Relaxed structures from a DFT study of Ti(HBr)NBr2 adsorbed on N/Ti-terminated TiN(100)

They can include metastable forms and reference structures, such as a clean host or a free molecule. Learned potentials proposed many of the starting structures, and made any amorphous part.

A slab (Br3HN49Ti49), relaxed in rev-vdW-DF2 with the first 48 atoms held:
102
Lattice="10.7848 0 0 -4.148 9.9552 0 0 0 25" pbc="T T F"
N 0.01 0 6
Ti 2.084 0.415 6
N 4.158 0.83 6
Ti 6.232 1.244 6
N 8.306 1.659 6
Ti -0.405 2.074 6
N 1.669 2.489 6
Ti 3.743 2.904 6
N 5.817 3.318 6
Ti 7.891 3.733 6
N -0.82 4.148 6
Ti 1.254 4.563 6
N 3.328 4.978 6
Ti 5.402 5.392 6
N 7.476 5.807 6
Ti -1.234 6.222 6
N 0.84 6.637 6
Ti 2.914 7.052 6
N 4.988 7.466 6
Ti 7.062 7.881 6
N -1.649 8.296 6
Ti 0.425 8.711 6
N 2.499 9.126 6
Ti 4.573 9.54 6
Ti 0.01 0 8.115
N 2.084 0.415 8.115
Ti 4.158 0.83 8.115
N 6.232 1.244 8.115
Ti 8.306 1.659 8.115
N -0.405 2.074 8.115
Ti 1.669 2.489 8.115
N 3.743 2.904 8.115
Ti 5.817 3.318 8.115
N 7.891 3.733 8.115
Ti -0.82 4.148 8.115
N 1.254 4.563 8.115
Ti 3.328 4.978 8.115
N 5.402 5.392 8.115
Ti 7.476 5.807 8.115
N -1.234 6.222 8.115
Ti 0.84 6.637 8.115
N 2.914 7.052 8.115
Ti 4.988 7.466 8.115
N 7.062 7.881 8.115
Ti -1.649 8.296 8.115
N 0.425 8.711 8.115
Ti 2.499 9.126 8.115
N 4.573 9.54 8.115
N 0.009 -0.001 10.237
Ti 2.076 0.412 10.211
N 4.16 0.829 10.241
Ti 6.25 1.281 10.225
Ti -0.437 2.075 10.217
N 1.671 2.488 10.239
Ti 3.779 2.916 10.212
Ti 1.249 4.564 10.218
N 3.333 4.978 10.241
Ti 5.43 5.359 10.226
Ti -1.251 6.218 10.22
N 0.838 6.636 10.236
Ti 2.917 7.042 10.209
N 4.987 7.463 10.242
Ti 7.065 7.865 10.223
N -1.649 8.297 10.238
Ti 0.423 8.706 10.214
N 2.497 9.13 10.241
Ti 4.571 9.568 10.22
N 8.303 1.667 10.255
N 5.821 3.318 10.28
N -0.83 4.147 10.252
N 7.476 5.801 10.257
Ti 7.868 3.727 10.36
Ti 4.152 0.812 12.23
Ti 1.674 2.475 12.221
Ti -0.749 4.165 12.245
Ti 3.313 4.991 12.232
Ti 0.843 6.65 12.227
Ti 4.972 7.478 12.224
Ti -1.638 8.307 12.231
Ti 2.487 9.11 12.227
Ti -4.124 9.951 12.226
N 6.217 1.207 12.329
Ti 8.33 1.591 12.338
N -0.383 2.077 12.34
N 3.709 2.894 12.35
N 5.377 5.421 12.327
Ti 7.473 5.883 12.338
N -1.213 6.233 12.344
N 7.056 7.907 12.34
N 4.574 9.515 12.338
N 2.085 0.416 12.377
N 1.257 4.564 12.385
N 2.913 7.053 12.375
N 0.425 8.711 12.378
Ti 5.728 3.301 12.533
N 7.907 3.739 12.548
N 5.911 3.334 14.424
Ti 7.58 3.675 14.564
Br 8.601 1.391 15.049
Br 7.642 6.177 15.052
Br 7.708 3.842 17.543
H 7.84 2.443 17.856

A slab (Br3HN49Ti49), relaxed in rev-vdW-DF2 with the first 48 atoms held:
102
Lattice="10.7848 0 0 -4.148 9.9552 0 0 0 25" pbc="T T F"
N 0.01 0 6
Ti 2.084 0.415 6
N 4.158 0.83 6
Ti 6.232 1.244 6
N 8.306 1.659 6
Ti -0.405 2.074 6
N 1.669 2.489 6
Ti 3.743 2.904 6
N 5.817 3.318 6
Ti 7.891 3.733 6
N -0.82 4.148 6
Ti 1.254 4.563 6
N 3.328 4.978 6
Ti 5.402 5.392 6
N 7.476 5.807 6
Ti -1.234 6.222 6
N 0.84 6.637 6
Ti 2.914 7.052 6
N 4.988 7.466 6
Ti 7.062 7.881 6
N -1.649 8.296 6
Ti 0.425 8.711 6
N 2.499 9.126 6
Ti 4.573 9.54 6
Ti 0.01 0 8.115
N 2.084 0.415 8.115
Ti 4.158 0.83 8.115
N 6.232 1.244 8.115
Ti 8.306 1.659 8.115
N -0.405 2.074 8.115
Ti 1.669 2.489 8.115
N 3.743 2.904 8.115
Ti 5.817 3.318 8.115
N 7.891 3.733 8.115
Ti -0.82 4.148 8.115
N 1.254 4.563 8.115
Ti 3.328 4.978 8.115
N 5.402 5.392 8.115
Ti 7.476 5.807 8.115
N -1.234 6.222 8.115
Ti 0.84 6.637 8.115
N 2.914 7.052 8.115
Ti 4.988 7.466 8.115
N 7.062 7.881 8.115
Ti -1.649 8.296 8.115
N 0.425 8.711 8.115
Ti 2.499 9.126 8.115
N 4.573 9.54 8.115
N 0.009 0.001 10.233
Ti 2.082 0.423 10.21
N 4.156 0.828 10.238
Ti 6.226 1.278 10.211
Ti -0.419 2.102 10.213
N 1.675 2.491 10.242
Ti 3.774 2.911 10.214
Ti 1.231 4.555 10.23
N 3.33 4.976 10.244
Ti 5.435 5.36 10.234
N 7.477 5.807 10.249
Ti -1.249 6.195 10.237
N 0.837 6.634 10.243
Ti 2.92 7.043 10.21
N 4.987 7.458 10.241
Ti 7.062 7.855 10.223
N -1.648 8.294 10.24
Ti 0.425 8.708 10.213
N 2.496 9.127 10.238
Ti 4.57 9.545 10.213
N 8.302 1.668 10.251
N 5.823 3.319 10.275
Ti 7.876 3.757 10.345
N -0.832 4.147 10.261
Ti 0.022 -0.001 12.217
Ti 4.151 0.815 12.229
Ti 8.317 1.588 12.243
Ti 1.67 2.474 12.229
Ti 3.319 4.984 12.233
Ti 0.842 6.649 12.235
Ti 4.967 7.486 12.23
Ti -1.635 8.314 12.23
Ti 2.484 9.108 12.223
N 6.225 1.207 12.32
N -0.4 2.053 12.316
Ti -0.739 4.152 12.332
N 5.374 5.409 12.333
Ti 7.46 5.898 12.336
N 7.051 7.929 12.318
N 2.082 0.415 12.378
N 3.722 2.894 12.361
N 1.275 4.564 12.367
N -1.219 6.244 12.364
N 2.912 7.051 12.376
N 0.426 8.711 12.377
N 4.568 9.543 12.382
N 7.9 3.757 12.496
Ti 5.754 3.275 12.598
N 6.067 3.208 14.446
Ti 7.66 3.936 14.513
Br 7.307 6.341 15.027
Br -0.627 3.613 15.09
Br 7.155 3.119 17.277
H 8.295 3.36 18.127

A slab (Br3HN49Ti49), relaxed in rev-vdW-DF2 with the first 48 atoms held:
102
Lattice="10.7848 0 0 -4.148 9.9552 0 0 0 25" pbc="T T F"
N 0.01 0 6
Ti 2.084 0.415 6
N 4.158 0.83 6
Ti 6.232 1.244 6
N 8.306 1.659 6
Ti -0.405 2.074 6
N 1.669 2.489 6
Ti 3.743 2.904 6
N 5.817 3.318 6
Ti 7.891 3.733 6
N -0.82 4.148 6
Ti 1.254 4.563 6
N 3.328 4.978 6
Ti 5.402 5.392 6
N 7.476 5.807 6
Ti -1.234 6.222 6
N 0.84 6.637 6
Ti 2.914 7.052 6
N 4.988 7.466 6
Ti 7.062 7.881 6
N -1.649 8.296 6
Ti 0.425 8.711 6
N 2.499 9.126 6
Ti 4.573 9.54 6
Ti 0.01 0 8.115
N 2.084 0.415 8.115
Ti 4.158 0.83 8.115
N 6.232 1.244 8.115
Ti 8.306 1.659 8.115
N -0.405 2.074 8.115
Ti 1.669 2.489 8.115
N 3.743 2.904 8.115
Ti 5.817 3.318 8.115
N 7.891 3.733 8.115
Ti -0.82 4.148 8.115
N 1.254 4.563 8.115
Ti 3.328 4.978 8.115
N 5.402 5.392 8.115
Ti 7.476 5.807 8.115
N -1.234 6.222 8.115
Ti 0.84 6.637 8.115
N 2.914 7.052 8.115
Ti 4.988 7.466 8.115
N 7.062 7.881 8.115
Ti -1.649 8.296 8.115
N 0.425 8.711 8.115
Ti 2.499 9.126 8.115
N 4.573 9.54 8.115
N 0.014 0.001 10.242
Ti 2.128 0.429 10.232
Ti -0.409 2.075 10.216
N 1.676 2.488 10.243
Ti 3.771 2.874 10.218
Ti 7.876 3.727 10.218
N -0.822 4.146 10.24
Ti 1.257 4.551 10.211
N 3.329 4.976 10.241
Ti 5.408 5.376 10.216
N 7.477 5.808 10.239
Ti -1.236 6.217 10.218
N 0.839 6.64 10.241
Ti 2.913 7.081 10.215
N 4.987 7.467 10.237
Ti 7.053 7.879 10.211
N -1.645 8.297 10.244
Ti 0.447 8.743 10.218
Ti 4.541 9.545 10.215
N 4.161 0.829 10.266
N 8.294 1.658 10.267
N 5.818 3.311 10.258
N 2.496 9.136 10.257
Ti 6.202 1.236 10.387
Ti 1.661 2.498 12.233
Ti -0.816 4.16 12.231
Ti 3.319 4.986 12.223
Ti 7.485 5.815 12.232
Ti 0.833 6.623 12.228
Ti 4.998 7.467 12.225
Ti -1.651 8.283 12.232
Ti -4.128 9.947 12.226
Ti 8.353 1.671 12.267
N 3.724 2.929 12.32
N 7.914 3.746 12.337
N 5.397 5.424 12.315
N 2.919 7.021 12.313
N 0.414 8.676 12.322
N 4.598 9.542 12.334
N 2.054 0.407 12.367
N -0.405 2.076 12.381
Ti 5.811 3.374 12.358
N 1.256 4.563 12.374
N -1.232 6.222 12.378
N 7.064 7.883 12.374
Ti 2.513 9.074 12.36
Ti 4.118 0.822 12.464
N 6.241 1.248 12.598
N 4.14 0.824 14.479
Ti 5.89 1.177 14.744
Br 5.879 3.74 14.942
Br 2.714 8.759 14.941
H 3.404 0.671 15.174
Br 6.162 1.23 17.183

A slab (Br3HN49Ti49), relaxed in rev-vdW-DF2 with the first 48 atoms held:
102
Lattice="10.7848 0 0 -4.148 9.9552 0 0 0 25" pbc="T T F"
N 0.01 0 6
Ti 2.084 0.415 6
N 4.158 0.83 6
Ti 6.232 1.244 6
N 8.306 1.659 6
Ti -0.405 2.074 6
N 1.669 2.489 6
Ti 3.743 2.904 6
N 5.817 3.318 6
Ti 7.891 3.733 6
N -0.82 4.148 6
Ti 1.254 4.563 6
N 3.328 4.978 6
Ti 5.402 5.392 6
N 7.476 5.807 6
Ti -1.234 6.222 6
N 0.84 6.637 6
Ti 2.914 7.052 6
N 4.988 7.466 6
Ti 7.062 7.881 6
N -1.649 8.296 6
Ti 0.425 8.711 6
N 2.499 9.126 6
Ti 4.573 9.54 6
Ti 0.01 0 8.115
N 2.084 0.415 8.115
Ti 4.158 0.83 8.115
N 6.232 1.244 8.115
Ti 8.306 1.659 8.115
N -0.405 2.074 8.115
Ti 1.669 2.489 8.115
N 3.743 2.904 8.115
Ti 5.817 3.318 8.115
N 7.891 3.733 8.115
Ti -0.82 4.148 8.115
N 1.254 4.563 8.115
Ti 3.328 4.978 8.115
N 5.402 5.392 8.115
Ti 7.476 5.807 8.115
N -1.234 6.222 8.115
Ti 0.84 6.637 8.115
N 2.914 7.052 8.115
Ti 4.988 7.466 8.115
N 7.062 7.881 8.115
Ti -1.649 8.296 8.115
N 0.425 8.711 8.115
Ti 2.499 9.126 8.115
N 4.573 9.54 8.115
N 0.011 0 10.239
Ti 2.087 0.406 10.209
N 4.159 0.828 10.233
Ti 6.236 1.232 10.216
N 8.309 1.657 10.236
Ti -0.405 2.076 10.213
N 1.668 2.49 10.239
Ti 3.742 2.928 10.22
N 5.817 3.326 10.24
Ti 7.885 3.742 10.208
N -0.817 4.15 10.24
Ti 1.27 4.591 10.232
Ti 5.368 5.429 10.228
N 7.476 5.809 10.242
Ti -1.208 6.232 10.228
Ti 7.032 7.874 10.212
N -1.651 8.295 10.244
Ti 0.45 8.684 10.227
N 2.503 9.116 10.248
Ti 4.572 9.503 10.219
N 3.327 4.981 10.25
N 0.853 6.638 10.261
N 4.981 7.466 10.278
Ti 2.924 7.038 10.361
Ti 0.019 0.017 12.229
Ti 4.14 0.836 12.214
Ti 8.323 1.684 12.218
Ti 1.653 2.473 12.228
Ti 5.837 3.305 12.225
Ti -0.822 4.135 12.233
Ti 7.493 5.796 12.23
Ti -1.649 8.311 12.233
N 3.751 2.861 12.324
Ti 3.34 4.878 12.334
N 5.431 5.374 12.326
Ti 0.75 6.624 12.345
Ti 2.489 9.21 12.271
N 4.583 9.577 12.329
N 2.085 0.415 12.378
N 6.232 1.259 12.362
N -0.405 2.074 12.378
N 7.892 3.735 12.375
N 1.24 4.539 12.35
N -1.262 6.217 12.353
N 7.087 7.89 12.359
N 0.42 8.73 12.353
N 2.909 7.034 12.491
Ti 5.071 7.493 12.597
N 4.762 7.51 14.448
Ti 3.097 6.935 14.467
Br 3.469 4.521 15.028
Br 0.513 6.756 15.091
Br 2.818 9.527 15.29
H 1.411 9.813 15.536

A slab (Br3HN49Ti49), relaxed in rev-vdW-DF2 with the first 48 atoms held:
102
Lattice="10.7848 0 0 -4.148 9.9552 0 0 0 25" pbc="T T F"
N 0.01 0 6
Ti 2.084 0.415 6
N 4.158 0.83 6
Ti 6.232 1.244 6
N 8.306 1.659 6
Ti -0.405 2.074 6
N 1.669 2.489 6
Ti 3.743 2.904 6
N 5.817 3.318 6
Ti 7.891 3.733 6
N -0.82 4.148 6
Ti 1.254 4.563 6
N 3.328 4.978 6
Ti 5.402 5.392 6
N 7.476 5.807 6
Ti -1.234 6.222 6
N 0.84 6.637 6
Ti 2.914 7.052 6
N 4.988 7.466 6
Ti 7.062 7.881 6
N -1.649 8.296 6
Ti 0.425 8.711 6
N 2.499 9.126 6
Ti 4.573 9.54 6
Ti 0.01 0 8.115
N 2.084 0.415 8.115
Ti 4.158 0.83 8.115
N 6.232 1.244 8.115
Ti 8.306 1.659 8.115
N -0.405 2.074 8.115
Ti 1.669 2.489 8.115
N 3.743 2.904 8.115
Ti 5.817 3.318 8.115
N 7.891 3.733 8.115
Ti -0.82 4.148 8.115
N 1.254 4.563 8.115
Ti 3.328 4.978 8.115
N 5.402 5.392 8.115
Ti 7.476 5.807 8.115
N -1.234 6.222 8.115
Ti 0.84 6.637 8.115
N 2.914 7.052 8.115
Ti 4.988 7.466 8.115
N 7.062 7.881 8.115
Ti -1.649 8.296 8.115
N 0.425 8.711 8.115
Ti 2.499 9.126 8.115
N 4.573 9.54 8.115
Ti 2.067 0.376 10.224
N 4.157 0.831 10.239
Ti 6.241 1.246 10.207
N 8.308 1.658 10.238
Ti -0.403 2.045 10.222
N 1.671 2.485 10.241
Ti 3.745 2.909 10.213
N 5.818 3.319 10.238
Ti 7.888 3.75 10.224
N -0.819 4.151 10.239
Ti 1.252 4.571 10.207
N 3.331 4.978 10.235
Ti 5.418 5.408 10.231
Ti -1.265 6.256 10.223
N 0.838 6.636 10.237
Ti 2.932 7.054 10.222
Ti 0.394 8.701 10.206
N 2.499 9.127 10.238
Ti 4.607 9.527 10.227
N 7.476 5.815 10.258
N 5.001 7.468 10.255
N -1.655 8.295 10.276
N -4.135 9.946 10.257
Ti 7.073 7.888 10.373
Ti 4.166 0.851 12.227
Ti 8.29 1.666 12.228
Ti 1.685 2.505 12.227
Ti 5.804 3.304 12.229
Ti -0.798 4.134 12.221
Ti 3.323 4.962 12.228
Ti 0.857 6.621 12.224
Ti 2.491 9.146 12.217
Ti -0.017 0.081 12.342
N 2.103 0.453 12.323
N -0.407 2.103 12.343
N 7.897 3.708 12.35
Ti 7.486 5.721 12.324
N -1.208 6.192 12.324
N 2.888 7.049 12.345
Ti 4.899 7.443 12.297
N 0.46 8.722 12.345
N 6.231 1.245 12.375
N 3.744 2.902 12.377
N 1.256 4.562 12.373
N 5.389 5.375 12.36
N 4.552 9.542 12.355
N 7.058 7.88 12.529
Ti -1.544 8.318 12.529
N -1.747 8.273 14.408
Ti 7.353 7.972 14.501
Br 10.638 0.305 15.084
Br 7.464 5.466 15.159
Br 4.382 7.053 15.224
H 5.553 6.07 15.335
